Relaxed point defects in Sb2Ge2Te5 (P-3m1)

Each is one defect in a periodic cell, named by the atoms that it adds and removes. Nearby atoms may have rearranged, and its site needn't be the most stable one. Unless it was free, the lattice is the bulk crystal's, which may come from another functional.

One Te vacancy (Ge14Sb14Te34, charge +2), relaxed in r2SCAN+rVV10:
62
Lattice="8.4916 7.3539 0 -2.1229 11.0309 0 0 0 17.215" pbc="T T T"
Te 2.12 3.668 0.012
Te -0.011 7.342 0.022
Te 4.246 7.335 0.025
Te 8.458 7.349 0.021
Te 2.125 11.002 0.036
Te 6.362 11.064 0.01
Te 4.25 14.7 0.028
Ge 6.446 6.255 1.597
Ge 6.413 13.387 1.583
Ge 2.03 13.492 1.606
Ge 0.028 2.447 1.748
Ge 2.076 6.171 1.694
Ge 4.238 9.724 1.738
Ge 0.079 9.84 1.7
Te 0.007 4.921 3.378
Te 2.133 8.551 3.404
Te 6.367 8.55 3.368
Te 0.034 12.222 3.359
Te 4.144 4.769 3.53
Te 4.335 12.195 3.493
Te 6.354 16.054 3.549
Sb 2.199 3.702 5.333
Sb 6.32 11.079 5.292
Sb 4.274 7.396 5.437
Sb -2.098 10.919 5.374
Sb 2.094 11.017 5.448
Sb 0.029 7.303 5.463
Sb 4.254 14.69 5.492
Te 2.188 6.095 7.117
Te 6.405 6.113 7.135
Te 0.002 9.762 7.143
Te 4.266 9.812 7.107
Te 6.414 13.411 7.135
Te 2.116 13.477 7.148
Te -0.037 4.875 10.106
Te 4.194 4.925 10.104
Te 2.095 8.598 10.087
Te 6.361 8.618 10.087
Te -0.088 12.291 10.09
Te 4.211 12.266 10.101
Te 6.343 15.95 10.094
Sb 4.242 14.713 11.728
Sb 2.115 3.687 11.814
Sb 0.011 7.372 11.766
Sb 4.24 7.373 11.805
Sb 8.481 7.384 11.783
Sb 2.098 11.032 11.786
Sb 6.381 11.047 11.795
Te 2.119 6.14 13.837
Te -0.02 9.801 13.838
Te 4.208 9.833 13.836
Te 2.118 13.498 13.834
Te 6.35 13.502 13.842
Te -0.003 2.447 13.86
Te 6.341 6.138 13.851
Ge -0.05 4.934 15.448
Ge 6.363 8.509 15.431
Ge 2.125 8.637 15.427
Ge 0.082 12.326 15.415
Ge 4.237 4.92 15.474
Ge 4.301 12.307 15.493
Ge 6.35 15.941 15.487

One Te vacancy (Ge14Sb14Te34, charge -2), loosely relaxed in r2SCAN+rVV10:
62
Lattice="8.4916 7.3539 0 -2.1229 11.0309 0 0 0 17.215" pbc="T T T"
Te -0.067 7.423 0.012
Te 8.465 7.459 0.012
Te 4.203 14.784 0.005
Ge 2.088 6.15 1.628
Ge 6.397 6.138 1.641
Ge -0.053 9.761 1.621
Ge 6.402 13.503 1.61
Ge 2.115 13.551 1.639
Ge 0.008 2.42 1.654
Ge 4.277 9.815 1.7
Te 4.173 12.32 3.34
Te -0.01 4.98 3.378
Te 4.227 4.97 3.362
Te 6.345 8.639 3.369
Te 2.099 8.656 3.357
Te -0.034 12.321 3.389
Te 6.33 16.017 3.379
Sb 2.104 3.705 5.339
Sb 2.109 11.087 5.338
Sb 0.008 0.041 5.37
Sb -0.014 7.377 5.359
Sb 4.22 7.39 5.369
Sb 6.344 11.08 5.363
Sb 4.206 14.766 5.39
Te -0.029 2.568 7.104
Te 2.085 6.173 7.112
Te 6.361 6.167 7.088
Te -0.015 9.869 7.101
Te 4.25 9.867 7.086
Te 2.104 13.536 7.09
Te 6.4 13.509 7.121
Te 4.166 4.922 9.995
Te 6.307 8.575 10.037
Te 6.345 15.844 10.036
Te 2.055 8.58 10.067
Te -0.052 12.286 10.056
Te 4.225 12.26 10.103
Te -0.696 4.237 11.092
Sb 4.274 7.336 11.599
Sb 4.229 14.649 11.622
Sb 8.386 7.408 11.684
Sb 2.181 11.004 11.672
Sb 2.11 3.548 11.865
Sb -0.094 7.086 11.859
Sb -0.182 2.627 13.609
Te 2.092 6.169 13.82
Te 6.322 6.189 13.794
Te -0.055 9.847 13.79
Te 4.253 9.86 13.781
Te 2.143 13.488 13.834
Te 6.294 13.622 13.898
Ge 0.004 4.911 15.33
Ge 6.321 8.572 15.338
Ge 2.206 8.666 15.345
Ge 0.049 12.212 15.348
Ge 4.25 12.148 15.447
Ge 6.367 15.974 15.374
Ge 4.252 4.871 15.454
Te 2.033 11.105 17.146
Te 2.075 3.764 17.178
Te 4.225 7.448 17.175
Te 6.338 11.101 17.206

One Sb vacancy (Ge14Sb13Te35, charge -3), loosely relaxed in r2SCAN+rVV10:
62
Lattice="8.4916 7.3539 0 -2.1229 11.0309 0 0 0 17.215" pbc="T T T"
Ge -0.023 2.433 1.761
Ge 2.139 6.117 1.751
Ge 6.357 6.122 1.771
Ge -0.004 9.795 1.787
Ge 2.047 13.354 1.818
Ge 6.314 13.589 1.838
Ge 4.396 9.791 1.85
Te 4.273 12.25 3.341
Te 0.017 4.891 3.353
Te 4.279 4.895 3.353
Te 2.146 8.564 3.361
Te 6.445 8.558 3.389
Te 0.001 12.214 3.375
Te 6.367 15.96 3.386
Sb 2.021 3.624 5.457
Sb 4.333 7.257 5.486
Sb 0.018 7.465 5.474
Sb 2.075 10.985 5.458
Sb 6.456 10.995 5.477
Sb 4.256 14.797 5.503
Te 0.008 2.363 7.01
Te -0.004 9.84 7.042
Te 2.174 6.126 7.114
Te 6.414 6.119 7.086
Te 4.303 9.775 7.112
Te 2.116 13.441 7.116
Te 6.408 13.505 7.132
Te 6.354 8.598 10.049
Te 6.334 15.975 10.046
Te -0.016 4.944 10.077
Te 4.198 4.915 10.073
Te 2.105 8.596 10.062
Te -0.026 12.294 10.063
Te 4.226 12.278 10.069
Sb 0.006 0.011 11.803
Sb 2.134 3.703 11.819
Sb -0.005 7.358 11.791
Sb 4.24 7.365 11.787
Sb 2.107 11.033 11.807
Sb 6.36 11.033 11.831
Sb 4.246 14.718 11.813
Te -0.02 2.472 13.785
Te 6.361 6.129 13.77
Te 2.115 6.15 13.787
Te 0.005 9.843 13.771
Te 4.248 9.818 13.785
Te 2.122 13.498 13.781
Te 6.366 13.493 13.78
Ge 0.007 4.897 15.526
Ge 4.248 4.923 15.508
Ge 2.095 8.568 15.541
Ge 6.374 8.623 15.505
Ge 0.014 12.24 15.532
Ge 4.23 12.262 15.531
Ge 6.325 15.925 15.526
Te 4.278 14.731 17.148
Te 2.128 3.693 17.168
Te 4.243 7.346 17.165
Te 0.012 7.36 17.163
Te -2.103 11.027 17.172
Te 6.372 11.004 17.163
Te 2.111 11.051 17.166

One Ge vacancy (Ge13Sb14Te35, charge -2), relaxed in r2SCAN+rVV10:
62
Lattice="8.4916 7.3539 0 -2.1229 11.0309 0 0 0 17.215" pbc="T T T"
Te 2.141 3.676 -0.001
Te -2.118 11.031 0
Te 6.384 11.027 0.004
Ge 2.068 6.08 1.734
Ge 6.408 6.138 1.733
Ge 4.276 9.746 1.721
Ge -0.005 9.823 1.721
Ge 2.111 13.501 1.726
Ge 6.392 13.47 1.733
Te 0.015 4.89 3.377
Te 4.254 4.889 3.363
Te 2.128 8.57 3.363
Te 6.374 8.583 3.38
Te -0.007 12.264 3.371
Te 4.269 12.256 3.351
Te 6.387 15.926 3.363
Sb 0.04 7.245 5.343
Sb 4.339 7.425 5.322
Sb 2.011 11.057 5.281
Sb 2.135 3.704 5.422
Sb -2.088 11.022 5.398
Sb 6.341 11.013 5.389
Sb 4.249 14.69 5.385
Te 0.019 2.433 7.092
Te 2.15 6.107 7.125
Te 6.41 6.108 7.095
Te 0.036 9.822 7.09
Te 4.296 9.786 7.092
Te 2.16 13.469 7.088
Te 6.399 13.468 7.107
Te -0.037 4.914 10.09
Te 4.212 4.922 10.084
Te 2.086 8.62 10.061
Te 6.346 8.582 10.093
Te -0.027 12.302 10.098
Te 4.232 12.275 10.1
Te 6.342 15.959 10.095
Sb 2.145 3.666 11.848
Sb 0.005 7.349 11.811
Sb 4.257 7.367 11.798
Sb 2.089 11.043 11.818
Sb 6.38 11.068 11.83
Sb 4.242 14.71 11.831
Sb 8.453 7.352 11.858
Te 0.004 2.463 13.83
Te 2.102 6.156 13.833
Te 6.372 6.167 13.795
Te -0.001 9.828 13.817
Te 4.235 9.812 13.825
Te 2.103 13.502 13.813
Te 6.367 13.476 13.801
Ge -0.029 4.915 15.492
Ge 2.133 8.606 15.502
Ge 6.341 8.592 15.502
Ge 0.006 12.263 15.519
Ge 4.133 4.819 15.577
Ge 4.382 12.209 15.597
Ge 6.336 16.078 15.586
Te 0.005 7.354 17.203
Te 4.26 7.363 17.206
Te 2.122 11.035 17.206
Te 4.258 14.715 17.203

One interstitial Te atom (Ge14Sb14Te36, charge -2), relaxed in r2SCAN+rVV10:
64
Lattice="8.4916 7.3539 0 -2.1229 11.0309 0 0 0 17.215" pbc="T T T"
Ge 0.102 9.956 1.614
Ge 0.1 2.424 1.7
Ge 6.408 6.2 1.672
Ge 2.148 6.253 1.702
Ge 4.339 9.858 1.687
Ge 2.116 13.494 1.674
Ge 6.404 13.509 1.699
Te 0.041 12.245 3.202
Te 4.259 12.318 3.202
Te 6.608 15.986 3.184
Te 0.021 4.713 3.329
Te 4.313 4.929 3.286
Te 6.393 8.491 3.291
Te 2.153 8.619 3.307
Sb 4.526 14.891 5.048
Sb 0.119 7.166 5.211
Sb 4.263 7.4 5.315
Sb 6.299 11.012 5.285
Sb 2.492 3.633 5.498
Sb -1.973 11.045 5.618
Sb 2.197 11.23 5.563
Te 6.506 13.389 6.877
Te 6.353 6.043 6.951
Te 2.798 13.81 7.005
Te 2.196 6.024 7.065
Te 4.139 9.84 7.119
Te -0.343 9.12 7.207
Te 0.133 12.258 7.206
Te 7.725 9.698 7.303
Te -0.061 4.903 10.1
Te 2.049 8.596 10.111
Te 4.141 12.254 10.122
Te 4.166 4.898 10.151
Te 6.253 8.487 10.196
Te 6.248 15.946 10.152
Te -0.2 12.244 10.399
Sb -0.061 7.383 11.776
Sb 6.319 11.048 11.804
Sb 2.081 3.748 11.926
Sb 4.188 7.372 11.881
Sb 2.085 11.027 11.912
Sb 4.194 14.725 11.856
Sb 8.382 7.328 12.035
Te -0.073 2.445 13.837
Te -0.03 9.777 13.837
Te 4.221 9.792 13.815
Te 2.061 13.491 13.828
Te 6.343 13.463 13.788
Te 2.051 6.139 13.877
Te 6.254 6.079 13.884
Ge 4.203 4.946 15.51
Ge 0.01 4.987 15.516
Ge 2.109 8.627 15.508
Ge 6.365 8.651 15.517
Ge 0.014 12.328 15.495
Ge 4.301 12.317 15.529
Ge 6.335 15.931 15.552
Te 0.018 7.336 17.15
Te 6.346 11.012 17.146
Te 2.16 11.05 17.112
Te 6.361 18.341 17.119
Te 2.075 3.662 17.175
Te 4.22 7.334 17.204
Te 4.257 14.69 17.152

One interstitial Te atom (Ge14Sb14Te36, charge -1, atomic moments summing to 0.5 μB), relaxed in r2SCAN+rVV10:
64
Lattice="8.4916 7.3539 0 -2.1229 11.0309 0 0 0 17.215" pbc="T T T"
Ge 6.508 6.231 1.633
Ge 0.114 9.987 1.592
Ge 0.161 2.408 1.707
Ge 2.236 6.354 1.712
Ge 4.343 9.906 1.673
Ge 6.273 13.451 1.703
Ge 2.155 13.565 1.662
Te 4.339 4.952 3.225
Te 6.511 15.879 3.22
Te 0.029 4.736 3.33
Te 6.401 8.505 3.319
Te 2.162 8.625 3.341
Te 0.084 12.207 3.254
Te 4.153 12.257 3.28
Sb 2.425 3.806 5.247
Sb 6.33 11.152 5.156
Sb 4.426 14.853 5.21
Sb 0.117 7.224 5.253
Sb 4.278 7.482 5.277
Sb -1.958 10.816 5.347
Sb 1.919 11.25 5.918
Te 6.446 13.459 6.898
Te 2.18 6.04 7.038
Te 6.416 6.096 6.975
Te 1.407 1.752 7.123
Te 4.118 9.828 7.125
Te 2.522 13.828 7.132
Te -0.175 9.323 7.165
Te 7.206 9.813 7.525
Te -0.019 4.842 10.106
Te 2.098 8.522 10.119
Te 4.185 12.191 10.105
Te 6.313 15.887 10.115
Te 4.203 4.888 10.151
Te 6.294 8.393 10.254
Te -0.032 12.126 10.286
Sb 0.019 7.355 11.767
Sb 6.37 11.003 11.806
Sb 4.273 14.712 11.832
Sb 2.148 3.707 11.854
Sb 2.168 10.997 11.894
Sb 4.236 7.319 11.959
Sb -2.096 10.976 11.991
Te -0.013 2.395 13.816
Te 0.014 9.703 13.837
Te 2.128 13.436 13.825
Te 6.366 13.415 13.798
Te 6.321 6.039 13.865
Te 2.066 6.062 13.859
Te 4.261 9.732 13.851
Ge 4.248 4.976 15.489
Ge 2.144 8.61 15.546
Ge 6.433 8.687 15.469
Ge 4.362 12.342 15.47
Ge 0.09 12.372 15.46
Ge 6.442 15.938 15.524
Ge 0.056 5.015 15.553
Te -2.103 10.958 17.133
Te 2.162 10.986 17.141
Te 2.076 3.612 17.166
Te 0.018 7.295 17.183
Te 4.239 7.3 17.182
Te 6.377 10.972 17.18
Te 4.26 14.653 17.163

One interstitial Sb atom (Ge14Sb15Te35, charge +5), relaxed in r2SCAN+rVV10:
64
Lattice="8.4916 7.3539 0 -2.1229 11.0309 0 0 0 17.215" pbc="T T T"
Te 2.035 3.655 0.018
Te -0.046 7.338 0.003
Te 4.184 7.305 0.009
Te 8.403 7.338 0.01
Te 2.064 10.979 0.048
Te 6.296 10.992 0.034
Te 4.189 14.645 0.026
Ge 2.206 6.1 1.501
Ge 6.44 13.63 1.526
Ge 6.424 6.285 1.592
Ge 4.293 9.813 1.588
Ge 0.028 9.924 1.65
Ge 0.026 2.491 1.66
Ge 2.043 13.506 1.704
Te -0.146 12.2 3.318
Te 4.254 12.213 3.348
Te -0.095 4.926 3.371
Te 4.207 4.851 3.37
Te 2.083 8.539 3.353
Te 6.306 8.529 3.401
Te 6.258 15.848 3.449
Sb 2.088 4.066 5.084
Sb 2.543 10.787 5.098
Sb 6.459 11.078 5.319
Sb 4.241 7.332 5.43
Sb 8.201 7.288 5.425
Sb -0.028 7.48 5.392
Sb 4.322 14.689 5.412
Sb 0.469 12.419 6.525
Te 2.097 6.107 7.105
Te 4.311 9.722 7.094
Te 6.433 13.473 7.097
Te -0.208 2.329 7.208
Te 6.25 6.039 7.165
Te -0.299 9.678 7.352
Te 2.817 13.272 7.781
Te -0.059 4.867 10.145
Te 2.055 8.557 10.084
Te 6.267 15.908 10.117
Te 4.176 4.927 10.154
Te 6.276 8.577 10.16
Te -0.075 12.248 10.151
Te 4.268 12.185 10.203
Sb 2.154 3.739 11.804
Sb 0.015 7.366 11.758
Sb 4.224 7.427 11.819
Sb 2.102 11.002 11.804
Sb 4.242 14.763 11.819
Sb 6.362 18.372 11.776
Sb 6.488 10.998 11.918
Te -0.006 2.44 13.891
Te 2.068 6.123 13.881
Te 6.307 6.108 13.857
Te -0.056 9.793 13.858
Te 4.196 9.792 13.853
Te 2.081 13.436 13.88
Te 6.332 13.478 13.864
Ge 4.298 4.926 15.415
Ge 0.03 5.033 15.425
Ge 2.189 8.663 15.42
Ge 6.462 8.678 15.436
Ge 0.127 12.244 15.433
Ge 6.346 15.996 15.43
Ge 4.325 12.369 15.461

One interstitial Sb atom (Ge14Sb15Te35, charge +3), loosely relaxed in r2SCAN+rVV10:
64
Lattice="8.4916 7.3539 0 -2.1229 11.0309 0 0 0 17.215" pbc="T T T"
Te -0.001 0.001 -0.001
Te 2.126 3.693 0.012
Te 0.001 7.346 0.018
Te 4.248 7.347 0.005
Ge 6.469 13.444 1.647
Ge 2.134 13.573 1.636
Ge -0.004 2.433 1.717
Ge 2.113 6.117 1.699
Ge 6.41 6.101 1.678
Ge 4.124 9.741 1.677
Ge -0.007 9.802 1.694
Te 0.016 4.883 3.341
Te 4.28 4.891 3.34
Te 6.361 8.565 3.306
Te 4.258 12.23 3.346
Te 0.032 12.257 3.308
Te 6.4 15.895 3.312
Te 2.121 8.568 3.356
Sb -2.098 11.041 5.043
Sb 2.25 3.71 5.318
Sb 4.182 7.432 5.339
Sb 6.291 11.027 5.302
Sb 2.183 11.076 5.309
Sb 4.264 14.611 5.289
Sb -0.038 7.225 5.372
Te 0.06 2.474 6.947
Te 6.382 6.074 6.951
Te 0.058 9.759 6.992
Te 2.172 6.112 7.075
Te 4.256 9.802 7.085
Te 6.379 13.423 7.086
Te 2.175 13.463 7.078
Sb -2.121 11.03 8.607
Te 4.193 4.923 10.136
Te -0.013 4.963 10.128
Te 2.113 8.587 10.126
Te 4.197 12.275 10.138
Te 6.313 8.628 10.221
Te -0.014 12.312 10.264
Te 6.309 15.913 10.265
Sb 6.405 11.163 11.842
Sb 2.103 3.78 11.926
Sb 4.187 7.314 11.903
Sb 0.077 7.363 11.91
Sb 2.186 10.956 11.874
Sb 4.116 14.678 11.898
Sb 8.465 7.348 12.172
Te -0.032 2.491 13.901
Te 6.337 6.13 13.904
Te 2.111 6.158 13.868
Te 0.006 9.82 13.906
Te 4.246 9.818 13.856
Te 2.089 13.494 13.873
Te 6.354 13.504 13.872
Ge 6.372 8.591 15.518
Ge 2.246 8.651 15.537
Ge -0.045 12.287 15.537
Ge 4.255 12.272 15.512
Ge 6.37 15.957 15.495
Ge 4.234 4.817 15.577
Ge -0.099 4.948 15.565
Te 2.121 11.04 17.208
Te 6.368 11.04 17.193
Te 4.243 14.693 17.201

One interstitial Sb atom (Ge14Sb15Te35, charge +4, atomic moments summing to 0.6 μB), loosely relaxed in r2SCAN+rVV10:
64
Lattice="8.4916 7.3539 0 -2.1229 11.0309 0 0 0 17.215" pbc="T T T"
Te 2.066 3.652 0.034
Te -0.041 7.315 -0.001
Te 4.188 7.303 0.012
Te 8.421 7.319 0.016
Te 2.077 10.983 0.031
Te 6.298 10.983 0.038
Te 4.206 14.655 0.018
Ge 2.191 6.127 1.51
Ge 6.427 13.646 1.524
Ge 6.435 6.271 1.598
Ge 4.278 9.809 1.589
Ge 0.035 9.921 1.645
Ge 0.052 2.481 1.665
Ge 2.035 13.483 1.687
Te -0.101 12.192 3.26
Te -0.105 4.917 3.363
Te 4.206 4.852 3.379
Te 2.082 8.542 3.377
Te 6.315 8.518 3.405
Te 4.253 12.197 3.365
Te 6.304 15.876 3.424
Sb 2.075 4.076 5.066
Sb 2.508 10.823 5.129
Sb 8.218 7.29 5.426
Sb 4.237 7.353 5.409
Sb -0.038 7.473 5.411
Sb 6.445 11.072 5.351
Sb 4.308 14.693 5.365
Sb 0.412 12.464 6.531
Te 6.263 6.035 7.13
Te 2.106 6.092 7.098
Te 4.302 9.736 7.102
Te 6.405 13.465 7.1
Te -0.284 2.304 7.278
Te -0.26 9.64 7.366
Te 2.741 13.417 7.663
Te -0.062 4.872 10.132
Te 2.068 8.548 10.096
Te 6.276 15.903 10.119
Te 4.183 4.92 10.162
Te 6.27 8.552 10.168
Te -0.06 12.246 10.15
Te 4.297 12.175 10.232
Sb 2.14 3.736 11.803
Sb 0.011 7.368 11.764
Sb 4.225 7.404 11.836
Sb -2.121 11.029 11.78
Sb 2.147 11.012 11.821
Sb 4.257 14.742 11.826
Sb 6.434 11.025 11.882
Te 0.008 2.422 13.9
Te 2.062 6.112 13.882
Te 6.32 6.104 13.866
Te -0.046 9.782 13.855
Te 4.207 9.792 13.864
Te 2.092 13.435 13.874
Te 6.342 13.468 13.871
Ge 4.3 4.931 15.416
Ge 0.029 4.991 15.435
Ge 2.178 8.672 15.419
Ge 6.47 8.685 15.445
Ge 0.09 12.27 15.406
Ge 6.351 15.996 15.439
Ge 4.324 12.355 15.483

One interstitial Ge atom (Ge15Sb14Te35, charge +4), loosely relaxed in r2SCAN+rVV10:
64
Lattice="8.4916 7.3539 0 -2.1229 11.0309 0 0 0 17.215" pbc="T T T"
Te 2.109 3.685 0.025
Te -0.017 7.345 0.032
Te 4.223 7.331 0.039
Te 2.151 11.03 0.043
Te 6.346 11.016 0.027
Te 4.252 14.692 0.027
Te 6.365 18.363 0.024
Ge 2.141 6.131 1.636
Ge 6.373 6.187 1.603
Ge 4.252 9.774 1.624
Ge 6.378 13.489 1.587
Ge -0.053 2.317 1.737
Ge 0.183 9.831 1.659
Ge 2.051 13.597 1.698
Te 0.015 4.84 3.375
Te 4.253 4.886 3.367
Te 2.136 8.527 3.376
Te 6.374 8.523 3.375
Te -0.003 12.23 3.352
Te 4.213 12.243 3.371
Te 6.39 15.889 3.388
Sb 2.185 3.745 5.234
Sb 0.028 7.167 5.24
Sb 6.2 11.09 5.211
Sb 4.412 14.806 5.22
Sb 8.439 7.332 5.271
Sb 2.155 10.934 5.256
Sb 4.262 7.332 5.505
Te 6.385 13.421 7.025
Te 0.008 2.415 7.087
Te 2.141 6.059 7.093
Te 6.433 6.098 7.093
Te 0.017 9.696 7.074
Te 4.263 9.799 7.077
Te 2.184 13.411 7.102
Ge 0.025 12.206 7.947
Te 4.182 4.94 10.135
Te 0 4.956 10.123
Te 2.109 8.621 10.109
Te 6.326 8.57 10.115
Te 4.233 12.238 10.123
Te 6.292 15.93 10.096
Te -0.061 12.365 10.497
Sb -0.019 7.435 11.766
Sb 4.25 7.405 11.835
Sb 6.399 11.053 11.79
Sb 4.223 14.678 11.802
Sb 8.29 7.248 11.929
Sb 2.138 3.956 11.953
Sb 2.253 10.965 11.95
Te 6.364 13.508 13.85
Te -0.022 2.454 13.898
Te 6.323 6.116 13.878
Te 2.085 6.197 13.923
Te -0.011 9.827 13.887
Te 4.256 9.825 13.884
Te 2.102 13.496 13.899
Ge -0.012 12.289 15.42
Ge -0.044 4.921 15.48
Ge 4.122 4.855 15.539
Ge 6.481 8.555 15.526
Ge 2.128 8.752 15.512
Ge 4.317 12.365 15.454
Ge 6.367 15.925 15.473

One interstitial Ge atom (Ge15Sb14Te35, charge +2), relaxed in r2SCAN+rVV10:
64
Lattice="8.4916 7.3539 0 -2.1229 11.0309 0 0 0 17.215" pbc="T T T"
Te 0 0.001 0
Te 2.122 3.694 0.012
Te 4.245 7.346 0.007
Te 0.003 7.35 0.017
Ge 0.006 2.439 1.718
Ge 2.114 6.118 1.703
Ge 6.394 6.108 1.686
Ge -0.004 9.798 1.706
Ge 4.156 9.763 1.692
Ge 6.441 13.447 1.663
Ge 2.133 13.547 1.663
Te 6.361 8.568 3.324
Te 0.027 12.26 3.328
Te 6.395 15.898 3.325
Te 0.012 4.891 3.363
Te 4.268 4.888 3.36
Te 2.127 8.571 3.371
Te 4.26 12.235 3.37
Sb -2.107 11.039 5.123
Sb 6.316 11.027 5.341
Sb 2.161 11.061 5.349
Sb 4.258 14.644 5.333
Sb 2.205 3.697 5.352
Sb -0.031 7.269 5.391
Sb 4.201 7.408 5.365
Te 0.049 2.421 7.002
Te 6.416 6.107 7.004
Te 0.013 9.791 7.04
Te 2.162 6.113 7.097
Te 4.257 9.796 7.106
Te 6.389 13.436 7.105
Te 2.167 13.469 7.101
Ge -2.121 11.027 8.608
Te 4.2 4.918 10.112
Te -0.023 4.952 10.108
Te 2.11 8.593 10.106
Te 4.205 12.275 10.116
Te 6.357 8.593 10.172
Te -0.048 12.281 10.206
Te 6.321 15.965 10.211
Sb 2.167 10.98 11.846
Sb 6.398 11.119 11.822
Sb 2.109 3.743 11.882
Sb 4.207 7.329 11.861
Sb 0.054 7.361 11.873
Sb 4.16 14.691 11.863
Sb 8.476 7.351 12.093
Te 2.109 6.152 13.841
Te 4.242 9.814 13.842
Te -0.028 2.49 13.888
Te 6.341 6.126 13.885
Te 0.008 9.82 13.888
Te 2.099 13.497 13.854
Te 6.356 13.498 13.85
Ge -0.071 4.946 15.547
Ge 2.215 8.628 15.523
Ge 6.372 8.592 15.508
Ge -0.028 12.28 15.53
Ge 4.255 12.27 15.509
Ge 6.361 15.951 15.495
Ge 4.233 4.841 15.552
Te 2.124 11.041 17.206
Te 6.368 11.038 17.193
Te 4.244 14.694 17.201

One interstitial Ge atom (Ge15Sb14Te35, charge +3, atomic moments summing to 0.6 μB), loosely relaxed in r2SCAN+rVV10:
64
Lattice="8.4916 7.3539 0 -2.1229 11.0309 0 0 0 17.215" pbc="T T T"
Te 2.1 3.666 0.017
Te -0.021 7.333 0.018
Te 4.239 7.323 0.03
Te 2.144 11.016 0.029
Te 6.353 11.008 0.012
Te 4.232 14.689 0.021
Te 6.363 18.36 0.013
Ge 2.149 6.147 1.639
Ge 6.391 6.174 1.631
Ge 4.255 9.802 1.639
Ge 6.379 13.505 1.599
Ge -0.049 2.362 1.736
Ge 0.152 9.839 1.655
Ge 2.072 13.579 1.693
Te 0.004 4.836 3.348
Te -0.011 12.22 3.346
Te 4.219 12.242 3.35
Te 4.26 4.88 3.356
Te 2.146 8.523 3.358
Te 6.373 8.523 3.37
Te 6.396 15.884 3.369
Sb 2.178 3.74 5.24
Sb 0.033 7.19 5.244
Sb 6.229 11.096 5.227
Sb 4.39 14.803 5.24
Sb 8.451 7.33 5.277
Sb 2.158 10.955 5.255
Sb 4.259 7.346 5.477
Te 0.018 9.66 7.048
Te 6.397 13.423 7.025
Te -0.023 2.42 7.065
Te 2.142 6.058 7.081
Te 6.417 6.088 7.08
Te 4.266 9.792 7.071
Te 2.229 13.438 7.052
Ge 0.037 12.208 7.956
Te -0.009 4.941 10.12
Te 4.188 4.926 10.122
Te 2.103 8.624 10.112
Te 6.332 8.572 10.124
Te 4.216 12.244 10.125
Te 6.305 15.945 10.099
Te -0.093 12.321 10.54
Sb -0.015 7.438 11.776
Sb 4.242 7.401 11.838
Sb 6.397 11.06 11.8
Sb 4.229 14.697 11.801
Sb 2.139 3.935 11.96
Sb 8.284 7.259 11.985
Sb 2.251 10.981 11.971
Te 6.36 13.503 13.847
Te -0.022 2.444 13.885
Te 6.295 6.1 13.899
Te 2.078 6.192 13.917
Te -0.017 9.812 13.89
Te 4.26 9.809 13.891
Te 2.109 13.49 13.889
Ge 0.003 12.305 15.443
Ge -0.031 4.936 15.49
Ge 4.137 4.891 15.545
Ge 6.457 8.574 15.536
Ge 2.136 8.726 15.523
Ge 4.315 12.361 15.462
Ge 6.371 15.934 15.492

Ge in place of one Te atom (Ge15Sb14Te34, charge -2), relaxed in r2SCAN+rVV10:
63
Lattice="8.4916 7.3539 0 -2.1229 11.0309 0 0 0 17.215" pbc="T T T"
Ge -0.022 2.436 1.719
Ge 2.097 6.052 1.743
Ge 4.315 9.811 1.747
Ge 6.281 6.088 1.799
Ge -0.048 9.833 1.751
Ge 2.171 13.41 1.809
Ge 6.387 13.531 1.806
Te 6.37 15.924 3.348
Te 0.015 4.89 3.356
Te 4.267 4.888 3.352
Te 2.143 8.568 3.365
Te 6.38 8.569 3.362
Te 0.012 12.236 3.364
Te 4.278 12.252 3.357
Sb 4.228 7.317 5.381
Sb -0.012 7.377 5.367
Sb 2.152 11.026 5.369
Sb 4.254 14.701 5.415
Sb 0.007 0.222 5.667
Sb 1.921 3.553 5.653
Sb 6.552 10.889 5.679
Te 2.138 6.114 7.103
Te 6.392 6.117 7.131
Te 0.059 9.816 7.103
Te 4.276 9.764 7.125
Te 2.159 13.447 7.103
Te 6.417 13.474 7.107
Ge 0.032 2.433 7.316
Te -0.012 4.923 10.04
Te 6.347 8.604 10.034
Te -0.04 12.296 10.02
Te 4.221 4.924 10.066
Te 2.096 8.597 10.07
Te 4.227 12.284 10.064
Te 6.339 15.961 10.062
Sb 0.003 0.002 11.781
Sb 2.11 3.681 11.784
Sb -0.008 7.35 11.8
Sb 4.256 7.366 11.782
Sb 2.106 11.043 11.768
Sb 6.37 11.027 11.79
Sb 4.239 14.713 11.827
Te -0.008 2.47 13.769
Te 2.119 6.149 13.778
Te 6.374 6.145 13.774
Te -0.009 9.829 13.767
Te 4.242 9.829 13.773
Te 2.119 13.51 13.773
Te 6.363 13.491 13.78
Ge 0.028 4.911 15.499
Ge 4.258 4.903 15.506
Ge 2.112 8.576 15.516
Ge 6.338 8.622 15.492
Ge -0.033 12.218 15.52
Ge 4.204 12.275 15.502
Ge 6.35 15.922 15.505
Te 2.126 3.685 17.169
Te 0.009 7.353 17.165
Te 4.249 7.378 17.157
Te -2.092 11.034 17.159
Te 2.112 11.042 17.165
Te 6.372 11.019 17.169
Te 4.25 14.718 17.162
